Relaxed structures: Mg2Y3Au3In

In Mg2Y3Au3In, one Au atom in 9 (next to 2 In, 4 Mg and 3 Y) was replaced by Ga, Pd or Hg. All runs used one cell of 27 atoms, in which the atoms and the lattice relaxed.

Mg2Y3Au3In (Cm), relaxed in r2SCAN:
{"group": "Cm", "cell": {"a": 7.652, "b": 13.1, "c": 4.071, "beta": 90.0}, "sites": [["Au", "2a", 0.3992, 0, 0.0001], ["Au", "4b", 0.4215, 0.3302, 0.4999], ["In", "2a", 0.1645, 0.5, 0.5], ["Mg", "4b", 0.2914, 0.1238, 0.5], ["Y", "2a", 0.4996, 0.5, 0.0003], ["Y", "4b", 0.1214, 0.2972, 0.9999]]}

Mg2Y3Au3In (Cm), relaxed in PBEsol:
{"group": "Cm", "cell": {"a": 7.584, "b": 13.011, "c": 4.029, "beta": 90.02}, "sites": [["Au", "2a", 0.0989, 0.5, 0.9998], ["Au", "4b", 0.0794, 0.1695, 0.5001], ["In", "2a", 0.3338, 0, 0.4999], ["Mg", "4b", 0.2097, 0.3752, 0.5], ["Y", "2a", 0.4998, 0.5, 0.9998], ["Y", "4b", 0.3788, 0.2025, 0.0001]]}

Mg2Y3Au3In (Cm), relaxed in HSE06:
{"group": "Cm", "cell": {"a": 7.673, "b": 13.145, "c": 4.073, "beta": 90.01}, "sites": [["Au", "2a", 0.4011, 0, 0.9999], ["Au", "4b", 0.4203, 0.331, 0.5001], ["In", "2a", 0.1652, 0.5, 0.5001], ["Mg", "4b", 0.2912, 0.1241, 0.5], ["Y", "2a", 0.4997, 0.5, 0.9996], ["Y", "4b", 0.1213, 0.2971, 0.0001]]}

Mg2Y3Au3In (Cm), relaxed in HSEsol:
{"group": "Cm", "cell": {"a": 7.6, "b": 13.035, "c": 4.031, "beta": 90.0}, "sites": [["Au", "2a", 0.4024, 0, 0.9999], ["Au", "4b", 0.4198, 0.3314, 0.5], ["In", "2a", 0.1655, 0.5, 0.5], ["Mg", "4b", 0.2912, 0.1243, 0.5], ["Y", "2a", 0.4994, 0.5, 0.9997], ["Y", "4b", 0.1213, 0.2971, 0.0001]]}

Ga substituting for Au (next to 2 In, 4 Mg and 3 Y) in Mg2Y3Au3In (Cm), 1 in 9, relaxed in r2SCAN:
27
Lattice="-4.025 6.6111 -3.8322 4.025 6.6111 3.8322 4.0255 0 -7.665" pbc="T T T"
In 2.007 6.611 -8.913
Au 2.023 2.245 -7.051
Au 2.023 10.977 -7.051
Ga 0.008 6.611 -6.952
Au 4.039 6.611 -6.885
Mg 2.031 4.963 -6.048
Mg 2.031 8.259 -6.048
Y 4.025 2.716 -4.77
Y 4.025 10.506 -4.77
Y -0.015 6.611 -3.819
Y 4.029 6.611 -3.818
Au -2.011 4.363 -3.23
Au 2.002 4.361 -3.226
Au -2.011 8.859 -3.23
Au 2.002 8.861 -3.226
Mg 1.994 1.649 -2.231
Mg 1.994 11.573 -2.231
In 1.996 6.611 -1.283
In 6.06 6.611 -1.252
Y 0.003 3.919 -0.938
Y 4.019 3.945 -0.923
Y 0.003 9.303 -0.938
Y 4.019 9.277 -0.923
Au 4.007 6.611 0.756
Mg 2.012 4.965 1.614
Mg 2.012 8.257 1.614
Y 4.04 6.611 3.796

Ga substituting for Au (next to 2 In, 4 Mg and 3 Y) in Mg2Y3Au3In (Cm), 1 in 9, relaxed in PBEsol:
27
Lattice="-3.9838 6.5598 -3.8025 3.9838 6.5598 3.8025 3.9842 0 -7.6054" pbc="T T T"
In 1.986 6.56 -8.862
Au 2.001 2.222 -6.992
Au 2.001 10.898 -6.992
Ga 0.006 6.56 -6.909
Au 3.992 6.56 -6.847
Mg 2.007 4.909 -5.995
Mg 2.007 8.21 -5.995
Y 3.984 2.692 -4.732
Y 3.984 10.427 -4.732
Y -0.012 6.56 -3.792
Y 3.988 6.56 -3.796
Au -1.99 4.335 -3.199
Au 1.982 4.334 -3.196
Au -1.99 8.784 -3.199
Au 1.982 8.786 -3.196
Mg 1.977 1.652 -2.204
Mg 1.977 11.468 -2.204
In 1.978 6.56 -1.284
In 5.997 6.56 -1.259
Y 0.002 3.893 -0.926
Y 3.979 3.921 -0.911
Y 0.002 9.226 -0.926
Y 3.979 9.198 -0.911
Au 3.972 6.56 0.738
Mg 1.992 4.915 1.608
Mg 1.992 8.205 1.608
Y 3.996 6.56 3.762

Ga substituting for Au (next to 2 In, 4 Mg and 3 Y) in Mg2Y3Au3In (Cm), 1 in 9, relaxed in HSE06:
27
Lattice="-4.0239 6.6387 -3.8423 4.0239 6.6387 3.8423 4.0249 0 -7.6857" pbc="T T T"
In 2.01 6.639 -8.946
Au 2.024 2.247 -7.06
Au 2.024 11.031 -7.06
Ga 0.009 6.639 -6.981
Au 4.037 6.639 -6.918
Mg 2.035 4.975 -6.061
Mg 2.035 8.302 -6.061
Y 4.025 2.727 -4.779
Y 4.025 10.551 -4.779
Y -0.015 6.639 -3.836
Y 4.029 6.639 -3.829
Au -2.011 4.39 -3.231
Au 2.001 4.387 -3.227
Au -2.011 8.887 -3.231
Au 2.001 8.89 -3.227
Mg 1.99 1.665 -2.235
Mg 1.99 11.613 -2.235
In 1.995 6.639 -1.294
In 6.056 6.639 -1.264
Y 0.004 3.934 -0.941
Y 4.017 3.96 -0.926
Y 0.004 9.343 -0.941
Y 4.017 9.318 -0.926
Au 4.006 6.639 0.743
Mg 2.011 4.98 1.621
Mg 2.011 8.297 1.621
Y 4.04 6.639 3.801

Ga substituting for Au (next to 2 In, 4 Mg and 3 Y) in Mg2Y3Au3In (Cm), 1 in 9, relaxed in HSEsol:
27
Lattice="-3.9825 6.5793 -3.8074 3.9825 6.5793 3.8074 3.9829 0 -7.6152" pbc="T T T"
In 1.99 6.579 -8.868
Au 2.003 2.221 -6.991
Au 2.003 10.937 -6.991
Ga 0.009 6.579 -6.93
Au 3.994 6.579 -6.864
Mg 2.013 4.929 -6.006
Mg 2.013 8.23 -6.006
Y 3.982 2.703 -4.735
Y 3.982 10.456 -4.735
Y -0.014 6.579 -3.798
Y 3.988 6.579 -3.794
Au -1.991 4.357 -3.197
Au 1.98 4.354 -3.194
Au -1.991 8.802 -3.197
Au 1.98 8.805 -3.194
Mg 1.971 1.652 -2.214
Mg 1.971 11.507 -2.214
In 1.977 6.579 -1.283
In 5.991 6.579 -1.255
Y 0.005 3.899 -0.931
Y 3.975 3.924 -0.916
Y 3.975 9.235 -0.916
Y 0.005 9.26 -0.931
Au 3.966 6.579 0.73
Mg 1.99 4.933 1.607
Mg 1.99 8.225 1.607
Y 3.996 6.579 3.768

Pd substituting for Au (next to 2 In, 4 Mg and 3 Y) in Mg2Y3Au3In (Cm), 1 in 9, relaxed in r2SCAN:
27
Lattice="-4.0759 6.5261 -3.8202 4.0759 6.5261 3.8202 4.0739 0 -7.6384" pbc="T T T"
In 1.995 6.526 -8.867
Au 2.037 2.211 -7.039
Au 2.037 10.841 -7.039
Pd -0.001 6.526 -6.915
Au 4.062 6.526 -6.863
Mg 1.997 4.929 -6.053
Mg 1.997 8.124 -6.053
Y 4.072 2.648 -4.747
Y 4.072 10.404 -4.747
Y -4.069 6.526 -3.825
Y -0.008 6.526 -3.82
Y 4.076 6.526 -3.809
Au -2.034 4.307 -3.217
Au 2.032 4.311 -3.216
Au -2.034 8.745 -3.217
Au 2.032 8.741 -3.216
Mg 2.076 1.599 -2.234
Mg 2.076 11.453 -2.234
In 2.034 6.526 -1.247
In 6.156 6.526 -1.229
Y -0.001 3.88 -0.925
Y 4.078 3.888 -0.922
Y -0.001 9.172 -0.925
Y 4.078 9.164 -0.922
Au 4.088 6.526 0.771
Mg 2.038 4.918 1.59
Mg 2.038 8.134 1.59

Pd substituting for Au (next to 2 In, 4 Mg and 3 Y) in Mg2Y3Au3In (Cm), 1 in 9, relaxed in PBEsol:
27
Lattice="-4.0316 6.4853 -3.7858 4.0316 6.4853 3.7858 4.0291 0 -7.5691" pbc="T T T"
In 1.977 6.485 -8.801
Au 2.013 2.194 -6.969
Au 2.013 10.776 -6.969
Pd 0.001 6.485 -6.865
Au 4.017 6.485 -6.812
Mg 1.975 4.884 -5.99
Mg 1.975 8.087 -5.99
Y 4.027 2.625 -4.702
Y 4.027 10.346 -4.702
Y -4.024 6.485 -3.794
Y -0.008 6.485 -3.791
Y 4.031 6.485 -3.776
Au -2.011 4.285 -3.183
Au 2.01 4.287 -3.182
Au -2.011 8.686 -3.183
Au 2.01 8.684 -3.182
Mg 2.055 1.6 -2.207
Mg 2.055 11.37 -2.207
In 2.009 6.485 -1.249
In 6.089 6.485 -1.231
Y 0 3.857 -0.916
Y 4.033 3.869 -0.913
Y 0 9.113 -0.916
Y 4.033 9.101 -0.913
Au 4.041 6.485 0.75
Mg 2.014 4.873 1.586
Mg 2.014 8.098 1.586

Pd substituting for Au (next to 2 In, 4 Mg and 3 Y) in Mg2Y3Au3In (Cm), 1 in 9, relaxed in HSE06:
27
Lattice="-4.0661 6.5576 -3.8372 4.0661 6.5576 3.8372 4.0644 0 -7.6725" pbc="T T T"
In 1.978 6.558 -8.916
Au 2.033 2.211 -7.062
Au 2.033 10.904 -7.062
Pd 0.001 6.558 -6.949
Au 4.042 6.558 -6.911
Mg 1.989 4.945 -6.076
Mg 1.989 8.171 -6.076
Y 4.066 2.668 -4.772
Y 4.066 10.447 -4.772
Y -0.006 6.558 -3.824
Y 4.067 6.558 -3.828
Au -2.03 4.337 -3.224
Au 2.028 4.343 -3.22
Au -2.03 8.778 -3.224
Au 2.028 8.773 -3.22
Mg 2.075 1.614 -2.242
Mg 2.075 11.501 -2.242
In 2.029 6.558 -1.257
In 6.153 6.558 -1.244
Y -0.005 3.897 -0.931
Y 4.07 3.913 -0.923
Y -0.005 9.218 -0.931
Y 4.07 9.202 -0.923
Au 4.085 6.558 0.756
Mg 2.032 4.94 1.596
Mg 2.032 8.175 1.596
Y 4.072 6.558 3.823

Pd substituting for Au (next to 2 In, 4 Mg and 3 Y) in Mg2Y3Au3In (Cm), 1 in 9, relaxed in HSEsol:
27
Lattice="-3.9699 6.5572 -3.8148 3.9699 6.5572 3.8148 3.9695 0 -7.6291" pbc="T T T"
In 1.902 6.557 -8.883
Au 1.992 2.206 -7.017
Au 1.992 10.909 -7.017
Pd 0 6.557 -6.905
Au 3.929 6.557 -6.889
Mg 1.932 4.935 -6.03
Mg 1.932 8.18 -6.03
Y 3.973 2.688 -4.748
Y 3.973 10.426 -4.748
Y -0.012 6.557 -3.785
Y 3.973 6.557 -3.809
Au -1.987 4.333 -3.199
Au 1.981 4.347 -3.187
Au -1.987 8.781 -3.199
Au 1.981 8.767 -3.187
Mg 2.034 1.63 -2.22
Mg 2.034 11.484 -2.22
In 1.981 6.557 -1.26
In 6.039 6.557 -1.259
Y -0.014 3.898 -0.923
Y 3.979 3.913 -0.916
Y -0.014 9.217 -0.923
Y 3.979 9.201 -0.916
Au 4.01 6.557 0.726
Mg 1.987 4.942 1.584
Mg 1.987 8.172 1.584
Y 3.98 6.557 3.782

Hg substituting for Au (next to 2 In, 4 Mg and 3 Y) in Mg2Y3Au3In (Cm), 1 in 9, relaxed in r2SCAN:
27
Lattice="-4.0554 6.5959 -3.8408 4.0554 6.5959 3.8408 4.0565 0 -7.6828" pbc="T T T"
In 2.054 6.596 -8.967
Au 2.033 2.244 -7.08
Au 2.033 10.948 -7.08
Hg -0.007 6.596 -6.902
Au 4.066 6.596 -6.908
Mg 2.073 4.936 -6.061
Mg 2.073 8.256 -6.061
Y 4.063 2.705 -4.793
Y 4.063 10.487 -4.793
Y 0.004 6.596 -3.793
Y 4.057 6.596 -3.849
Au -2.03 4.353 -3.238
Au 2.027 4.358 -3.236
Au -2.03 8.839 -3.238
Au 2.027 8.834 -3.236
Mg 1.971 1.669 -2.222
Mg 1.971 11.523 -2.222
In 2.038 6.596 -1.269
In 6.049 6.596 -1.296
Y -0.006 3.929 -0.929
Y 4.053 3.91 -0.942
Y -0.006 9.263 -0.929
Y 4.053 9.281 -0.942
Y 0 0 0
Au 4.055 6.596 0.767
Mg 2.039 4.96 1.604
Mg 2.039 8.232 1.604

Hg substituting for Au (next to 2 In, 4 Mg and 3 Y) in Mg2Y3Au3In (Cm), 1 in 9, relaxed in PBEsol:
27
Lattice="-4.0154 6.5467 -3.8079 4.0154 6.5467 3.8079 4.0154 0 -7.6159" pbc="T T T"
In 2.03 6.547 -8.902
Au 2.011 2.222 -7.014
Au 2.011 10.871 -7.014
Hg -0.011 6.547 -6.853
Au 4.025 6.547 -6.865
Mg 2.05 4.887 -6.003
Mg 2.05 8.206 -6.003
Y 4.021 2.682 -4.75
Y 4.021 10.411 -4.75
Y 0.003 6.547 -3.762
Y 4.016 6.547 -3.822
Au -2.011 4.325 -3.203
Au 2.007 4.332 -3.202
Au -2.011 8.768 -3.203
Au 2.007 8.761 -3.202
Mg 1.952 1.672 -2.193
Mg 1.952 11.422 -2.193
In 2.021 6.547 -1.27
In 5.989 6.547 -1.298
Y -0.006 3.905 -0.919
Y 4.014 3.886 -0.93
Y -0.006 9.188 -0.919
Y 4.014 9.208 -0.93
Au 4.018 6.547 0.748
Mg 2.02 4.911 1.597
Mg 2.02 8.183 1.597
Y 4.014 6.547 3.803

Hg substituting for Au (next to 2 In, 4 Mg and 3 Y) in Mg2Y3Au3In (Cm), 1 in 9, relaxed in HSE06:
27
Lattice="-4.0592 6.6198 -3.8489 4.0592 6.6198 3.8489 4.0619 0 -7.7006" pbc="T T T"
In 2.055 6.62 -8.992
Au 2.037 2.243 -7.088
Au 2.037 10.996 -7.088
Hg -0.008 6.62 -6.929
Au 4.071 6.62 -6.939
Mg 2.077 4.949 -6.074
Mg 2.077 8.291 -6.074
Y 4.067 2.718 -4.804
Y 4.067 10.522 -4.804
Y 4.063 6.62 -3.86
Y 0.005 6.62 -3.802
Au -2.032 4.377 -3.237
Au 2.029 4.383 -3.235
Au -2.032 8.862 -3.237
Au 2.029 8.857 -3.235
Mg 1.971 1.682 -2.225
Mg 1.971 11.557 -2.225
In 2.041 6.62 -1.278
In 6.057 6.62 -1.305
Y -0.007 3.944 -0.93
Y 4.058 3.924 -0.946
Y -0.007 9.295 -0.93
Y 4.058 9.316 -0.946
Y 0.001 0 -0.001
Au 4.061 6.62 0.753
Mg 2.042 4.975 1.608
Mg 2.042 8.265 1.608

Hg substituting for Au (next to 2 In, 4 Mg and 3 Y) in Mg2Y3Au3In (Cm), 1 in 9, relaxed in HSEsol:
27
Lattice="-4.0185 6.561 -3.8115 4.0185 6.561 3.8115 4.0206 0 -7.6252" pbc="T T T"
In 2.035 6.561 -8.907
Au 2.016 2.219 -7.013
Au 2.016 10.903 -7.013
Hg -0.01 6.561 -6.874
Au 4.032 6.561 -6.883
Mg 2.054 4.907 -6.016
Mg 2.054 8.215 -6.016
Y 4.023 2.694 -4.755
Y 4.023 10.428 -4.755
Y -4.018 6.561 -3.81
Y 0.004 6.561 -3.765
Y 4.023 6.561 -3.822
Au -2.013 4.344 -3.2
Au 2.01 4.351 -3.199
Au -2.013 8.778 -3.2
Au 2.01 8.771 -3.199
Mg 1.954 1.668 -2.203
Mg 1.954 11.454 -2.203
In 2.024 6.561 -1.268
In 5.992 6.561 -1.294
Y -0.006 3.908 -0.922
Y 4.019 3.886 -0.934
Y -0.006 9.214 -0.922
Y 4.019 9.236 -0.934
Au 4.018 6.561 0.741
Mg 2.021 4.927 1.594
Mg 2.021 8.195 1.594
